Relaxed surfaces of LiVO3 (P21/c)

Miller indices refer to the conventional cell with roughly a = 10.2 Å, b = 9.1 Å, c = 5.7 Å, beta = 110.0°. A slab's termination, or an adsorbate's site, needn't be the most stable one. Unless it was free, the lattice is the bulk crystal's, which may come from another functional.

A (110) slab (16 Li, 48 O and 16 V atoms), relaxed in r2SCAN with the first 28 atoms held:
80
Lattice="5.622 0 0 -1.9961 12.9307 0 0 0 27.175" pbc="T T F"
O -0.3 12.04 11.471
O 1.485 5.555 11.608
Li 1.57 1.374 12.042
O 2.59 3.047 12.146
Li 3.237 7.813 12.067
V -0.19 5.425 12.218
O 4.107 9.57 12.204
V 1.309 11.892 12.213
O -0.688 6.894 12.753
O 3.583 0.42 12.887
Li 4.472 2.244 12.99
Li 0.335 8.735 12.965
O -0.221 4.296 13.432
O 1.296 10.705 13.373
O 2.217 7.867 13.743
O 0.7 1.458 13.802
Li 1.661 3.428 14.21
Li 3.146 9.92 14.185
O -1.587 11.743 14.288
O 2.684 5.269 14.422
V 0.687 0.272 14.962
O 3.511 2.594 14.971
V 2.186 6.738 14.957
O -0.594 9.116 15.029
Li 4.381 4.35 15.108
Li 0.426 10.789 15.133
O 0.511 6.608 15.567
O 2.296 0.123 15.704
O 2.512 1.65 7.327
O -1.154 8.161 7.375
O 4.019 5.484 7.776
Li 3.266 3.546 7.915
Li -0.199 9.93 7.908
O 0.717 11.904 7.893
V 2.255 0.484 8.426
V 4.367 6.947 8.448
O 1.483 9.255 8.625
O 4.929 2.942 8.735
Li 2.17 11.022 8.886
O 0.525 0.427 8.958
Li 0.174 4.604 9.05
O 0.365 6.711 9.213
O 2.068 3.841 9.567
O -1.249 10.184 9.552
V 5.003 1.584 9.674
V 1.539 7.999 9.699
O 3.355 0.9 9.794
O 3.174 7.332 9.776
O 4.312 4.888 10.925
O 2.502 11.493 10.918
V 2.62 4.295 11.05
V -1.502 10.769 11.054
O -0.102 1.99 11.185
O 1.25 8.576 11.203
O 0.747 3.587 15.972
O 2.098 10.173 15.99
V 3.499 1.394 16.121
V -0.624 7.868 16.125
O 3.306 7.275 16.25
O 5.116 0.671 16.257
O 4.444 4.832 17.399
O -1.358 11.263 17.381
V 0.457 4.164 17.476
V 2.615 10.579 17.501
O 3.245 1.98 17.623
O -0.072 8.322 17.608
O 1.631 5.453 17.962
Li 1.822 7.559 18.125
O 1.472 11.736 18.217
Li -0.174 1.142 18.289
O 2.689 9.221 18.44
O 0.513 2.908 18.55
V 3.251 5.216 18.727
V -0.259 11.679 18.749
O 1.279 0.26 19.282
Li 2.196 2.233 19.267
Li -1.27 8.618 19.26
O 3.599 6.68 19.399
O 3.15 4.002 19.8
O -0.516 10.513 19.848

A (100) slab (16 Li, 48 O and 16 V atoms), relaxed in r2SCAN with the first 44 atoms held:
80
Lattice="5.622 0 0 0 9.0067 0 0 0 33.1525" pbc="T T F"
Li 3.566 0.116 11.919
Li 0.755 4.388 11.919
Li 0.846 1.401 11.955
Li 3.657 3.102 11.955
O 2.696 1.437 13.084
O 5.507 3.067 13.084
O 0.881 6.375 13.147
O 3.692 7.135 13.147
O 5.579 0.058 13.192
O 2.768 4.446 13.192
V 2.49 5.946 13.77
V 5.301 7.564 13.77
V 2.683 1.442 14.744
V 5.494 3.061 14.744
O 5.216 4.561 15.321
O 2.405 8.949 15.321
O 4.292 1.872 15.367
O 1.481 2.632 15.367
O 2.477 5.94 15.429
O 5.288 7.57 15.429
Li 1.607 4.619 16.594
Li 4.328 5.905 16.558
Li 1.517 7.605 16.558
Li 4.418 8.891 16.594
O 0.493 0.032 17.732
O 3.304 4.471 17.732
O 0.587 5.858 17.723
O 3.398 7.652 17.723
O 2.667 1.787 17.895
O 5.478 2.716 17.895
V 0.991 1.44 18.413
V 3.802 3.063 18.413
V 0.556 5.944 19.378
V 3.367 7.566 19.378
O 4.503 6.291 19.897
O 1.692 7.219 19.897
O 0.961 1.355 20.069
O 3.772 3.148 20.069
O 1.054 4.536 20.06
O 3.865 8.974 20.06
Li 5.563 0.116 21.197
Li 2.842 1.401 21.233
Li 0.031 3.102 21.233
Li 2.752 4.388 21.197
Li 5.089 7.54 7.854
Li 4.928 4.208 8.33
O 4.132 0.002 8.479
O 3.519 2.757 8.546
O 1.241 4.423 8.498
O 4.274 5.942 8.505
O 1.229 7.749 8.523
O 0.602 1.841 8.562
V 4.596 1.416 9.13
V 1.813 3.036 9.117
V 1.32 7.62 10.14
V 4.144 6.011 10.161
O 2.46 6.308 10.62
O 4.663 4.551 10.737
O 5.257 7.274 10.716
O 1.863 0.019 10.806
O 4.572 1.376 10.789
O 1.786 3.116 10.775
O 5.612 7.224 22.322
O 4.805 1.458 22.408
O 1.949 3.088 22.407
O 4.822 4.47 22.384
O 2.772 6.244 22.38
O 2.058 0.004 22.518
V 4.451 5.953 22.958
V 1.621 7.491 22.952
V 4.828 1.495 24.069
V 1.995 3.088 24.067
O 4.245 0.093 24.647
O 3.634 2.694 24.638
O 4.553 5.951 24.579
O 1.564 7.504 24.611
O 0.913 1.757 24.66
O 1.521 4.508 24.696
Li 2.287 0.232 24.777
Li 0.642 6.002 25.34

A (010) slab (16 Li, 48 O and 16 V atoms), relaxed in r2SCAN with the first 46 atoms held:
80
Lattice="5.622 0 0 -1.9961 9.2781 0 0 0 32.8045" pbc="T T F"
O 4.398 1.064 11.841
Li 2.385 2.338 11.783
O 0.688 3.475 11.931
O 2.938 5.803 11.866
Li 1.241 6.94 12.014
O -0.772 8.214 11.956
V 4.12 0.487 13.341
V 0.19 4.156 13.339
O 0.221 5.812 13.254
Li 3.961 6.977 13.3
O 2.111 8.106 13.335
O 4.137 3.638 13.686
O 2.511 1.11 13.771
O 5.322 1.11 14.531
O 1.326 3.638 14.615
V 1.309 0.487 14.96
V 3.001 4.156 14.962
O 3.032 5.812 15.047
Li 1.15 6.977 15.001
O -0.7 8.106 14.966
Li 4.052 6.94 16.287
O 2.039 8.214 16.345
O 3.499 3.475 16.37
O 0.127 5.803 16.435
O 1.587 1.064 16.46
Li -0.426 2.338 16.518
O 4.326 1.172 17.839
Li 2.476 2.301 17.804
O 0.594 3.466 17.757
V 0.625 5.122 17.842
V 2.317 8.791 17.845
O 2.3 5.64 18.19
O -1.696 8.168 18.274
O 1.115 8.168 19.034
O -0.511 5.64 19.118
O 1.515 1.172 19.469
Li -0.335 2.301 19.504
V 3.436 5.122 19.465
V -0.494 8.791 19.463
O 3.405 3.466 19.551
O 4.398 1.064 20.848
Li 2.385 2.338 20.79
O 0.688 3.475 20.938
O 2.938 5.803 20.873
Li 1.241 6.94 21.021
O -0.772 8.214 20.963
O 2.143 8.121 7.36
O -0.101 5.727 7.577
Li 3.773 6.762 7.755
O 4.082 1.174 8.757
O 0.741 3.493 8.832
V 2.294 8.817 8.812
V 0.675 5.133 8.881
Li 2.478 2.343 9.135
O 2.448 5.66 9.09
O -1.681 8.237 9.275
O 1.098 8.128 10.009
O -0.436 5.61 10.23
Li -0.332 2.324 10.431
O 1.534 1.189 10.452
O 3.415 3.475 10.521
V 3.488 5.142 10.466
V -0.475 8.795 10.465
V 4.101 0.483 22.339
V 0.138 4.136 22.339
O 0.21 5.803 22.283
Li 3.957 6.954 22.373
O 2.092 8.089 22.352
O 4.062 3.668 22.575
O 2.527 1.15 22.796
O 5.307 1.041 23.529
O 1.178 3.618 23.715
Li 1.148 6.935 23.67
V 2.951 4.145 23.924
V 1.332 0.461 23.992
O 2.885 5.785 23.972
O -0.457 8.104 24.047
Li -0.147 2.516 25.05
O 3.727 3.551 25.227
O 1.483 1.157 25.445

A (11-1) slab (24 Li, 72 O and 24 V atoms), relaxed in r2SCAN with the first 50 atoms held:
120
Lattice="9.4904 0 0 1.1825 10.5513 0 0 0 28.6012" pbc="T T F"
O 0.355 1.145 11.483
Li 8.944 3.18 11.62
O 3.072 4.85 11.557
O 3.663 10.028 11.617
O 8.012 5.053 11.938
O 8.603 10.274 11.972
O 1.217 7.293 12.077
O 2.922 2.079 12.179
O 5.643 3.127 12.274
V 7.832 8.893 12.412
V 2.566 3.775 12.674
O 6.22 9.163 12.69
O 0.946 3.968 12.98
Li 4.74 5.785 12.978
Li 4.149 0.313 13.099
Li 8.889 0.588 13.107
Li 9.48 5.667 13.227
O 3.784 7.484 13.225
O 8.001 2.289 13.515
V 2.164 7.677 13.531
V 6.388 2.559 13.794
O 8.578 8.325 13.931
O 1.808 9.373 14.027
O 3.513 4.159 14.129
O 5.618 1.179 14.234
O 6.209 6.399 14.267
O 1.067 1.424 14.588
O 1.658 6.602 14.648
Li 5.277 8.272 14.585
O 4.375 10.307 14.722
Li 9.535 3.16 14.852
O 8.592 5.252 14.927
V 2.756 10.49 15.034
O 6.234 3.766 15.104
V 6.98 5.376 15.294
V 8.423 8.939 15.603
O 9.169 10.55 15.793
V 3.157 3.825 15.863
Li 4.685 0.604 16.045
O 6.811 9.063 15.97
O 1.537 4.008 16.175
O 4.254 7.713 16.249
O 3.663 2.34 16.309
Li 10.126 6.043 16.312
O 9.194 7.916 16.63
O 8.603 2.585 16.663
O 2.399 10.156 16.768
O 4.105 4.942 16.87
O 6.825 5.99 16.966
V 7.832 1.205 17.103
Li 0.462 3.011 6.428
O 7.086 5.089 6.507
O 1.821 1.841 6.696
O 8.556 7.185 7.268
O 3.343 9.748 7.32
O 9.617 4.456 7.52
V 8.147 5.624 7.582
V 2.553 0.737 7.688
O 4.361 1 7.713
Li 4.224 3.189 8.035
Li 8.971 8.653 8.377
O 2.852 4.442 8.494
Li 4.005 8.479 8.559
O 8.038 10.315 8.628
V 1.254 4.6 8.926
V 6.433 10.538 8.946
O 5.677 9.102 9.184
O 7.442 5.554 9.25
O 2.158 1.081 9.374
O 5.278 3.583 9.534
O 0.869 6.26 9.478
O 10.416 8.981 9.751
O 3.235 7.552 10.024
O 0.844 3.55 10.092
Li 4.221 5.235 10.068
Li 8.308 0.358 10.311
V 1.598 7.592 10.334
O 5.113 0.938 10.443
O 7.524 2.305 10.356
V 5.925 2.522 10.628
V 7.246 6.082 10.895
V 1.965 0.956 11.139
O 7.983 7.702 11.105
O 5.611 6.211 11.245
Li 4.662 8.269 11.489
O 6.215 1.505 17.164
Li 5.544 3.289 17.377
V 3.838 6.659 17.434
Li 0.556 3.32 17.692
Li 5.949 8.636 17.711
O 2.223 6.777 17.876
O 9.22 5.025 18.235
Li 0.935 8.262 18.205
V 3.112 10.527 18.331
V 7.584 5.381 18.474
O 4.741 10.179 18.45
O 1.555 1.717 18.646
O 7.827 9.023 18.671
O 8.317 0.798 18.774
O 4.881 7.084 18.78
O 6.668 4.043 18.864
O 2.279 9.577 19.379
Li 1.056 5.682 19.487
O 7.44 6.54 19.708
O 9.733 7.65 20.023
V 8.157 8.369 20.103
O 1.704 3.843 20.331
V 1.649 2.2 20.383
V 8.063 0.94 20.513
Li 5.243 10.277 20.51
V 5.196 7.141 20.612
Li 6.098 3.88 20.708
Li 1.994 8.32 20.765
O 3.004 1.444 20.938
O 6.905 2.022 20.858
O 6.433 8.436 20.94
O 8.754 9.918 21.04
O 9.62 1.516 21.119
O 5.376 5.634 21.232
O 3.781 7.783 21.159
